Relaxed structures from a DFT study of the reaction Cu(acac)2* → Cu(acac)* + acac* on Al-terminated θ-CuAl2(001) precovered with 5.5 CH3 per nm²

They can include metastable forms and reference structures, such as a clean host or a free molecule. Learned potentials proposed many of the starting structures, and made any amorphous part.

A slab (Al80C10Cu30H30), relaxed in rev-vdW-DF2 with the first 60 atoms held:
150
Lattice="13.5152 0 0 0 13.5152 0 0 0 27.5" pbc="T T F"
Al 2.275 0.068 6
Al 5.474 0.428 6
Al 13.447 2.275 6
Al 3.131 2.635 6
Al 7.681 2.771 6
Al 10.88 3.131 6
Al 5.338 4.978 6
Al 8.537 5.338 6
Al 13.087 5.474 6
Al 2.771 5.834 6
Al 10.744 7.681 6
Al 0.428 8.041 6
Al 4.978 8.177 6
Al 8.177 8.537 6
Al 2.635 10.384 6
Al 5.834 10.744 6
Al 10.384 10.88 6
Al 0.068 11.24 6
Al 8.041 13.087 6
Al 11.24 13.447 6
Cu 0 0 7.218
Cu 9.461 1.352 7.218
Cu 5.406 2.703 7.218
Cu 1.352 4.055 7.218
Cu 10.812 5.406 7.218
Cu 6.758 6.758 7.218
Cu 2.703 8.109 7.218
Cu 12.164 9.461 7.218
Cu 8.109 10.812 7.218
Cu 4.055 12.164 7.218
Al 3.987 0.924 8.435
Al 7.186 1.284 8.435
Al 11.736 1.419 8.435
Al 1.419 1.779 8.435
Al 9.393 3.627 8.435
Al 12.591 3.987 8.435
Al 3.627 4.122 8.435
Al 6.826 4.482 8.435
Al 1.284 6.33 8.435
Al 4.482 6.69 8.435
Al 9.033 6.826 8.435
Al 12.232 7.186 8.435
Al 6.69 9.033 8.435
Al 9.889 9.393 8.435
Al 0.924 9.529 8.435
Al 4.122 9.889 8.435
Al 12.096 11.736 8.435
Al 1.779 12.096 8.435
Al 6.33 12.232 8.435
Al 9.529 12.591 8.435
Cu 0 0 9.653
Cu 9.461 1.352 9.653
Cu 5.406 2.703 9.653
Cu 1.352 4.055 9.653
Cu 10.812 5.406 9.653
Cu 6.758 6.758 9.653
Cu 2.703 8.109 9.653
Cu 12.164 9.461 9.653
Cu 8.109 10.812 9.653
Cu 4.055 12.164 9.653
Al 13.396 2.285 10.73
Al 2.281 0.066 10.786
Al 5.533 0.402 10.829
Al 3.15 2.629 10.798
Al 10.829 3.149 10.846
Al 8.5 5.269 10.82
Al 13.135 5.555 10.834
Al 10.754 7.68 10.829
Al 4.98 8.18 10.768
Al 8.141 8.559 10.845
Al 2.59 10.361 10.79
Al 5.843 10.729 10.811
Al 10.39 10.887 10.793
Al 0.074 11.2 10.801
Al 11.227 13.423 10.786
Al 7.678 2.765 10.899
Al 5.297 4.982 10.877
Al 2.813 5.835 10.882
Al 8.037 13.093 10.892
Al 0.438 8.072 10.966
Cu 9.482 1.37 12.142
Cu 5.385 2.671 12.112
Cu 1.442 4.035 12.09
Cu 6.698 6.767 12.115
Cu 2.666 8.091 12.128
Cu 4.074 12.109 12.096
Cu 0.015 13.468 12.08
Cu 10.847 5.404 12.161
Cu 12.185 9.418 12.164
Cu 8.019 10.837 12.191
Al 12.681 3.846 12.94
Al 9.003 6.904 12.935
Al 4.268 9.769 12.914
Al 3.876 0.823 12.998
Al 1.376 1.722 13.03
Al 9.841 9.428 13.015
Al 1.745 11.93 12.995
Al 7.181 1.23 13.106
Al 11.806 1.338 13.061
Al 6.796 4.466 13.11
Al 1.285 6.29 13.139
Al 12.144 11.698 13.116
Al 9.668 12.536 13.058
Al 4.574 7.062 13.372
Al 3.48 3.507 13.494
Al 6.913 8.892 13.548
Al 0.87 9.423 13.489
Al 6.076 11.661 13.547
Al 10.04 3.43 13.552
Al 11.617 7.393 13.586
C 7.303 0.95 15.072
C 7.045 4.527 15.08
C 0.908 5.906 15.061
H 13.453 5.402 15.201
H 8.031 1.702 15.409
H 1.683 5.184 15.358
H 7.643 5.396 15.395
C 4.351 7.013 15.358
H 7.702 13.484 15.363
C 3.6 3.516 15.489
H 7.457 3.627 15.546
C 10.156 3.593 15.543
H 6.027 4.663 15.476
C 7.375 8.726 15.498
C 0.928 9.343 15.487
C 5.758 11.739 15.522
H 6.359 1.116 15.61
C 11.411 7.381 15.577
H 3.434 6.503 15.673
H 0.953 6.768 15.736
H 4.263 8.064 15.677
H 4.381 2.793 15.775
H 11.222 3.67 15.807
H 10.493 6.825 15.824
H 7.723 7.713 15.757
H 1.917 8.989 15.824
H 8.171 9.434 15.781
H 5.08 10.913 15.79
H 5.262 12.679 15.803
H 2.647 3.171 15.918
H 3.851 4.481 15.947
H 9.651 4.49 15.924
H 5.209 6.575 15.884
H 11.276 8.416 15.929
H 0.798 10.371 15.862
H 0.157 8.717 15.952
H 9.749 2.717 16.071
H 12.238 6.931 16.14
H 6.495 8.944 16.122
H 6.672 11.634 16.124
